Relaxed surfaces of TlInS2 (R-3m)

Miller indices refer to the conventional cell with roughly a = 3.8 Å, c = 22.2 Å. A slab's termination, or an adsorbate's site, needn't be the most stable one. Unless it was free, the lattice is the bulk crystal's, which may come from another functional.

A (0001) slab (4 In, 8 S and 4 Tl atoms), relaxed in r2SCAN+rVV10:
16
Lattice="3.8473 0 0 0 6.6637 0 0 0 29.2529" pbc="T T F"
Tl 0 0.037 7.552
S 1.924 5.575 9.443
S 0 2.214 9.48
In 1.924 1.135 10.892
In 0 4.42 10.924
S 0 6.643 12.341
S 1.924 3.35 12.354
Tl 1.924 5.571 14.549
Tl 0 2.203 14.704
S 1.924 1.132 16.912
S 0 4.424 16.899
In 1.924 3.354 18.328
In 0 6.639 18.361
S 0 2.199 19.81
S 1.924 5.56 19.773
Tl 1.924 1.073 21.701

A (10-14) slab (5 In, 10 S and 5 Tl atoms), relaxed in r2SCAN+rVV10:
20
Lattice="3.8473 0 0 0 8.6537 0 0 0 26.2659" pbc="T T F"
S 0 5.988 7.199
Tl 1.924 3.292 7.253
S 0 0.823 7.547
In 1.924 7.618 7.668
In 0 0.973 10.2
Tl 0 5.264 10.213
S 1.924 7.798 10.199
S 1.924 2.76 10.351
S 0 0.864 12.86
In 1.924 2.616 13.133
Tl 1.924 6.943 13.133
S 0 4.369 13.406
S 1.924 2.473 15.915
In 0 4.26 16.066
S 1.924 6.089 16.067
Tl 0 8.623 16.053
In 1.924 6.269 18.598
S 0 4.41 18.719
Tl 1.924 1.941 19.013
S 0 7.899 19.067

A (10-17) slab (14 In, 28 S and 14 Tl atoms), relaxed in r2SCAN+rVV10:
56
Lattice="7.6945 0 0 -1.9236 10.7513 0 0 0 30.5101" pbc="T T F"
Tl 5.768 10.229 7.31
S -0.032 8.174 8.127
S 3.88 8.152 8.117
S 0.007 4.729 8.62
S 3.839 4.718 8.666
In 1.922 6.429 8.698
In 5.774 6.43 8.727
Tl 1.94 2.324 9.352
Tl 5.754 2.309 9.389
S 3.853 0.014 10.291
S 7.688 0.001 10.271
In 0.012 8.999 10.62
In 3.835 8.992 10.62
S 1.924 7.227 11.107
S 5.77 7.223 11.145
Tl 0.001 4.795 11.781
Tl 3.846 4.806 11.807
S 1.917 2.449 12.567
S 5.777 2.454 12.568
In 3.847 0.662 12.848
In 0.001 0.67 12.9
S -0.008 9.641 13.167
S 3.855 9.643 13.178
Tl 1.926 7.222 14.19
Tl 5.77 7.266 14.169
S 0.001 4.833 15.032
S 3.846 4.838 15.063
In 1.928 3.056 15.252
In 5.766 3.057 15.258
S 3.848 1.275 15.447
S -0.001 1.281 15.478
Tl 0.001 9.598 16.341
Tl 3.845 9.642 16.32
S 1.916 7.222 17.332
S 5.779 7.224 17.343
In -0.001 5.444 17.61
In 3.848 5.451 17.662
S 1.917 3.66 17.942
S 5.777 3.664 17.944
Tl -0.001 1.319 18.729
Tl 3.848 1.307 18.703
S 0.001 9.642 19.365
S 3.847 9.637 19.403
In 1.936 7.873 19.89
In 5.759 7.866 19.89
S 0.006 6.112 20.239
S 3.842 6.099 20.219
Tl 1.941 3.804 21.121
Tl 5.754 3.789 21.158
S 3.855 1.395 21.845
In -0.003 10.434 21.783
In 3.849 10.436 21.813
S -0.007 1.384 21.89
S 1.891 8.712 22.393
S 5.803 8.691 22.383
Tl 0.003 6.635 23.2

A (0 1 -1 11) slab (14 In, 28 S and 14 Tl atoms), relaxed in r2SCAN+rVV10:
56
Lattice="7.6945 0 0 1.9236 14.2969 0 0 0 26.5149" pbc="T T F"
S 3.847 7.3 6.908
S 7.694 7.323 6.909
Tl 7.692 0.079 7.451
S 3.848 2.922 7.995
S 7.694 2.958 7.988
In 3.849 5.357 8.269
In 7.693 5.417 8.313
Tl 1.937 8.474 8.58
Tl 5.758 8.474 8.574
Tl 3.86 11.435 9.246
Tl 7.683 11.428 9.247
S 1.899 0.116 9.722
S 5.795 0.114 9.723
In 1.944 2.713 9.789
In 5.751 2.711 9.79
S 1.929 5.476 9.932
S 5.766 5.479 9.936
S 1.924 11.646 11.409
S 5.771 11.654 11.41
S 3.848 2.603 11.612
S 7.694 2.645 11.592
In 1.925 14.288 11.595
In 5.77 14.269 11.622
Tl 3.839 5.949 12.474
Tl 7.703 5.928 12.453
S 3.844 8.9 13.154
S 7.698 8.9 13.154
In 3.832 11.482 13.257
In 7.71 11.479 13.258
S 3.844 14.061 13.361
S 7.698 14.061 13.361
Tl 5.78 2.715 14.041
Tl 1.915 2.736 14.062
S 1.925 6.019 14.923
S 5.77 6.062 14.903
In 1.923 8.673 14.919
In 5.772 8.693 14.893
S 1.923 11.315 15.105
S 5.771 11.307 15.105
S 3.852 3.185 16.579
S 7.69 3.188 16.582
In 3.868 5.953 16.725
In 7.674 5.951 16.726
S 7.719 8.548 16.793
S 3.823 8.551 16.792
Tl 3.859 11.533 17.268
Tl 7.682 11.526 17.269
Tl 3.86 0.191 17.941
Tl 7.681 0.19 17.935
In 1.925 3.247 18.202
In 5.769 3.307 18.246
S 1.924 5.706 18.527
S 5.77 5.742 18.52
Tl 1.926 8.586 19.064
S 1.925 1.341 19.606
S 5.771 1.364 19.607

A (0001) slab (6 In, 12 S and 6 Tl atoms), relaxed in r2SCAN+rVV10 with the first 10 atoms held:
24
Lattice="3.8473 0 0 0 6.6637 0 0 0 36.6793" pbc="T T F"
Tl 0 2.221 14.626
Tl 1.924 5.553 14.626
S 1.924 1.111 16.901
S 0 4.442 16.901
In 0 0 18.34
In 1.924 3.332 18.34
S 0 2.221 19.779
S 1.924 5.553 19.779
Tl 1.924 1.111 22.053
Tl 0 4.442 22.053
Tl 0 0.043 7.557
S 1.924 5.574 9.445
S 0 2.215 9.486
In 1.924 1.13 10.9
In 0 4.426 10.924
S 0 6.644 12.349
S 1.924 3.349 12.355
S 0 0.02 24.33
S 1.924 3.314 24.324
In 0 2.237 25.755
In 1.924 5.533 25.779
S 1.924 1.09 27.234
S 0 4.449 27.193
Tl 0 6.621 29.123
